Relaxed point defects in Ta3Si (P42/n)

Each is one defect in a periodic cell, named by the atoms that it adds and removes. Nearby atoms may have rearranged, and its site needn't be the most stable one. Unless it was free, the lattice is the bulk crystal's, which may come from another functional.

Os in place of one Si atom (OsSi15Ta48), relaxed in r2SCAN:
64
Lattice="0 0 10.3873 0 -10.1682 -5.1936 10.1682 0 5.1936" pbc="T T T"
Ta 2.741 -9.096 -2.714
Os 0.504 -7.818 -2.595
Ta 5.456 -9.544 -1.226
Si 2.845 -9.716 -0.153
Si 2.246 -5.528 -0.132
Ta 1.044 -7.812 0.107
Ta 4.028 -7.436 0.121
Ta 0.371 -4.435 1.241
Ta 3.42 -3.549 1.151
Ta 1.678 -1.515 1.165
Ta 9.517 -9.82 1.372
Ta 5.704 -5.45 1.372
Ta 6.563 -8.526 1.453
Ta 8.572 -6.768 1.465
Si 5.541 -2.841 2.443
Ta 2.755 -9.105 2.47
Ta 2.349 -6.134 2.495
Si 0.461 -7.937 2.725
Ta 7.8 -4.023 2.729
Si 4.626 -7.302 2.769
Ta 3.56 -1.675 3.739
Ta 4.44 -4.701 3.829
Ta 1.51 -3.417 3.76
Ta 0.656 -0.406 3.827
Ta 5.453 -9.525 3.977
Ta 8.503 -8.63 4.044
Ta 9.797 -5.675 3.975
Ta 6.764 -6.585 4.054
Si 2.854 -9.716 5.035
Si 2.227 -5.542 5.042
Ta 6.141 -2.734 5.066
Ta 9.12 -2.342 5.068
Ta 1.055 -7.827 5.245
Ta 4.027 -7.432 5.33
Si 7.936 -4.607 5.368
Si 7.312 -0.463 5.352
Ta 3.418 -3.56 6.341
Ta 1.678 -1.535 6.34
Ta 4.707 -0.654 6.42
Ta 9.55 -9.813 6.542
Ta 0.358 -4.508 6.463
Ta 6.625 -8.501 6.647
Ta 8.663 -6.738 6.639
Ta 5.741 -5.449 6.571
Si 5.549 -2.85 7.632
Si 9.705 -2.234 7.636
Ta 2.433 -6.115 7.705
Ta 7.815 -4.02 7.938
Ta 7.435 -1.054 7.935
Si 4.666 -7.328 7.952
Ta 1.543 -3.414 8.942
Ta 3.576 -1.667 8.931
Ta 4.476 -4.697 9.038
Ta 0.648 -0.375 9.016
Ta 8.498 -8.661 9.225
Ta 6.767 -6.604 9.246
Ta 9.791 -5.727 9.168
Ta 6.146 -2.724 10.267
Ta 9.114 -2.363 10.265
Si 7.33 -0.453 10.544
Si 7.93 -4.624 10.555
Ta 4.723 -0.63 11.618
Si 9.722 -2.252 12.83
Ta 7.449 -1.06 13.105
